Relaxed surfaces of Nb5Bi (P42/mmc)

Miller indices refer to the conventional cell with roughly a = 5.3 Å, c = 16.0 Å. A slab's termination, or an adsorbate's site, needn't be the most stable one. Unless it was free, the lattice is the bulk crystal's, which may come from another functional.

A (001) slab (8 Bi and 40 Nb atoms), relaxed in r2SCAN:
48
Lattice="7.5571 0 0 0 7.5571 0 0 0 30.7441" pbc="T T F"
Nb 0 0 7.754
Bi 5.523 2.034 8.366
Bi 2.034 5.523 8.366
Nb 2.742 0.882 8.988
Nb 0.882 2.742 8.988
Nb 6.675 4.815 8.988
Nb 4.815 6.675 8.988
Nb 3.779 3.779 10.02
Nb 0 0 10.159
Nb 4.704 0.915 11.338
Nb 6.642 2.853 11.338
Nb 0.915 4.704 11.338
Nb 2.853 6.642 11.338
Nb 1.91 1.91 11.46
Nb 5.647 5.647 11.46
Nb 3.779 3.779 12.606
Nb 0 0 12.675
Nb 2.808 0.97 13.988
Bi 5.672 1.885 14.025
Nb 0.97 2.808 13.988
Nb 6.587 4.749 13.988
Bi 1.885 5.672 14.025
Nb 4.749 6.587 13.988
Nb 3.779 3.779 15.318
Nb 0 0 15.426
Bi 1.893 1.893 16.719
Bi 5.664 5.664 16.719
Nb 4.749 0.97 16.756
Nb 6.587 2.808 16.756
Nb 0.97 4.749 16.756
Nb 2.808 6.587 16.756
Nb 0 0 18.138
Nb 3.779 3.779 18.069
Nb 5.689 1.868 19.284
Nb 1.868 5.689 19.284
Nb 2.864 0.925 19.406
Nb 0.925 2.864 19.406
Nb 6.632 4.693 19.406
Nb 4.693 6.632 19.406
Nb 3.779 3.779 20.586
Nb 0 0 20.724
Nb 4.661 1.036 21.756
Nb 6.521 2.896 21.756
Nb 1.036 4.661 21.756
Nb 2.896 6.521 21.756
Bi 1.745 1.745 22.378
Bi 5.812 5.812 22.378
Nb 3.779 3.779 22.99

A (001) slab (4 Bi and 20 Nb atoms), relaxed in r2SCAN with the first 8 atoms held:
24
Lattice="5.3437 0 0 0 5.3437 0 0 0 29.4201" pbc="T T F"
Nb 0 0 12.638
Bi 2.672 0 14.048
Nb 1.301 2.672 13.971
Nb 4.043 2.672 13.971
Nb 0 0 15.372
Bi 0 2.672 16.696
Nb 2.672 1.301 16.773
Nb 2.672 4.043 16.773
Nb 0 0 7.617
Bi 2.672 0 8.546
Nb 1.274 2.672 8.874
Nb 4.069 2.672 8.874
Nb 0 0 10.105
Nb 2.672 1.373 11.341
Nb 2.672 3.971 11.341
Nb 0 2.672 11.414
Nb 0 0 18.111
Nb 2.672 0 19.297
Nb 1.353 2.672 19.381
Nb 3.99 2.672 19.381
Nb 0 0 20.754
Nb 2.672 1.34 21.705
Nb 2.672 4.004 21.705
Bi 0 2.672 22.265

A (100) slab (8 Bi and 40 Nb atoms), relaxed in r2SCAN with the first 21 atoms held:
48
Lattice="5.3437 0 0 0 15.9641 0 0 0 25.3877" pbc="T T F"
Nb 1.38 0 11.362
Nb 3.963 0 11.362
Bi 0 2.667 11.362
Nb 1.301 5.392 11.362
Nb 4.043 5.392 11.362
Nb 0 7.982 11.362
Nb 1.301 10.572 11.362
Nb 4.043 10.572 11.362
Bi 0 13.297 11.362
Nb 2.672 2.59 12.734
Nb 2.672 7.982 12.654
Nb 2.672 13.374 12.734
Nb 2.672 0 14.034
Nb 0 1.257 14.034
Nb 0 3.991 14.034
Bi 2.672 5.315 14.034
Nb 0 6.725 14.034
Nb 0 9.239 14.034
Bi 2.672 10.649 14.034
Nb 0 11.973 14.034
Nb 0 14.708 14.034
Nb 2.672 2.45 7.529
Nb 2.672 13.514 7.529
Bi 2.672 5.376 8.364
Bi 2.672 10.588 8.364
Nb 2.672 0 8.703
Nb 0 1.328 8.724
Nb 0 14.636 8.724
Nb 0 3.946 8.803
Nb 0 12.018 8.803
Nb 0 6.702 8.944
Nb 0 9.262 8.944
Nb 2.672 7.982 9.944
Nb 2.672 2.668 9.964
Nb 2.672 13.296 9.964
Nb 2.672 7.982 15.379
Nb 2.672 2.605 15.454
Nb 2.672 13.359 15.454
Nb 1.323 0 16.425
Nb 4.021 0 16.425
Nb 1.359 5.468 16.599
Nb 3.985 5.468 16.599
Nb 1.359 10.496 16.599
Nb 3.985 10.496 16.599
Nb 0 7.982 16.834
Bi 0 2.731 16.913
Bi 0 13.233 16.913
Nb 2.672 7.982 17.871

A (101) slab (12 Bi and 60 Nb atoms), relaxed in r2SCAN with the first 32 atoms held:
72
Lattice="5.3437 0 0 0 16.8347 0 0 0 29.5831" pbc="T T F"
Bi 2.672 3.344 11.611
Bi 0 11.761 11.611
Nb 2.672 0.347 11.979
Nb 0 4.681 12.058
Nb 1.38 14.29 12.457
Nb 3.963 14.29 12.457
Nb 0 7.065 12.856
Nb 2.672 11.399 12.935
Bi 2.672 8.402 13.304
Bi 0 16.82 13.304
Nb 0 9.658 13.724
Nb 2.672 5.435 13.766
Nb 1.301 2.569 14.169
Nb 4.043 2.569 14.169
Nb 0 12.251 14.592
Nb 2.672 16.311 14.58
Nb 0 5.025 14.991
Nb 2.672 13.442 14.991
Nb 2.672 10.573 15.402
Nb 0 14.634 15.39
Nb 1.301 7.481 15.813
Nb 4.043 7.481 15.813
Nb 2.672 4.615 16.216
Nb 0 0.392 16.258
Bi 2.672 1.648 16.678
Bi 0 10.065 16.678
Nb 2.672 15.486 17.046
Nb 0 2.985 17.126
Nb 1.38 12.594 17.525
Nb 3.963 12.594 17.525
Nb 0 5.368 17.923
Nb 2.672 9.703 18.003
Bi 2.672 10.086 7.838
Nb 1.351 15.923 7.757
Nb 3.992 15.923 7.757
Bi 0 1.81 8.018
Nb 2.672 13.149 8.007
Nb 0 8.595 8.163
Nb 2.672 7.114 8.702
Nb 0 11.19 8.772
Nb 1.377 4.266 9.188
Nb 3.966 4.266 9.188
Nb 2.672 1.192 9.413
Nb 0 13.802 9.381
Nb 0 6.667 9.899
Nb 2.672 15.065 10.029
Nb 2.672 12.13 10.29
Nb 0 16.369 10.284
Nb 1.327 9.182 10.673
Nb 4.017 9.182 10.673
Nb 0 2.092 11.148
Nb 2.672 6.314 11.151
Bi 2.672 6.721 18.28
Bi 0 15.141 18.301
Nb 2.672 3.736 18.842
Nb 0 7.978 18.798
Nb 1.328 0.851 19.298
Nb 4.015 0.851 19.298
Nb 2.672 14.694 19.648
Nb 0 10.538 19.673
Nb 0 3.387 20.095
Nb 2.672 11.691 20.089
Nb 0 13.066 20.369
Nb 2.672 8.657 20.502
Nb 1.368 5.844 20.744
Nb 3.976 5.844 20.744
Nb 0 15.583 21.154
Nb 2.672 2.904 21.263
Nb 0 1.404 21.771
Bi 0 8.353 21.799
Nb 2.672 13.675 21.864
Bi 2.672 16.727 22.076

A (102) slab (12 Bi and 60 Nb atoms), relaxed in r2SCAN with the first 29 atoms held:
72
Lattice="5.3437 0 0 0 19.2112 0 0 0 28.1014" pbc="T T F"
Nb 1.301 4.326 11.75
Nb 4.043 4.326 11.75
Nb 0 9.249 11.83
Bi 0 13.996 11.793
Nb 0 18.855 11.83
Nb 2.672 7.417 12.169
Nb 2.672 10.293 12.529
Nb 2.672 13.169 12.89
Nb 0 1.732 13.229
Nb 0 11.337 13.229
Bi 0 6.59 13.266
Nb 1.301 16.26 13.309
Nb 4.043 16.26 13.309
Nb 2.672 19.131 13.676
Bi 2.672 2.904 14.013
Nb 2.672 5.892 14.448
Nb 0 4.004 14.75
Nb 1.38 8.807 14.75
Nb 3.963 8.807 14.75
Nb 0 13.61 14.75
Nb 0 18.412 14.75
Nb 2.672 11.722 15.051
Bi 2.672 14.71 15.486
Nb 2.672 17.694 15.823
Nb 1.301 1.353 16.191
Nb 4.043 1.353 16.191
Bi 0 11.023 16.233
Nb 0 6.276 16.271
Nb 0 15.882 16.271
Nb 0 12.248 7.647
Nb 2.672 10.926 7.988
Nb 2.672 13.426 8.062
Nb 2.672 16.311 8.542
Bi 0 9.425 8.708
Nb 0 14.319 8.85
Nb 1.428 19.171 8.981
Nb 3.916 19.171 8.981
Nb 0 4.391 9.151
Nb 2.672 2.895 9.282
Bi 2.672 5.926 9.359
Nb 2.672 8.908 10.047
Nb 0 16.582 10.18
Nb 0 2.11 10.258
Nb 1.358 11.755 10.35
Nb 3.986 11.755 10.35
Nb 0 6.885 10.371
Nb 2.672 14.735 10.553
Bi 2.672 17.648 11.138
Nb 2.672 1.438 11.394
Nb 2.672 4.415 16.587
Nb 2.672 7.369 16.898
Nb 2.672 10.254 17.41
Nb 0 8.417 17.685
Nb 0 18.015 17.679
Bi 0 3.671 17.76
Nb 1.334 13.226 17.806
Nb 4.009 13.226 17.806
Nb 2.672 16.138 18.066
Bi 2.672 19.196 18.595
Nb 2.672 2.937 18.655
Nb 0 1.073 18.919
Nb 1.418 5.973 19.036
Nb 3.926 5.973 19.036
Nb 0 10.687 19.15
Nb 0 15.428 19.203
Nb 2.672 8.596 19.465
Bi 2.672 11.611 20.241
Nb 2.672 14.625 20.263
Nb 0 13.109 20.37
Nb 1.471 17.266 20.501
Nb 3.873 17.266 20.501
Bi 0 8.057 20.725
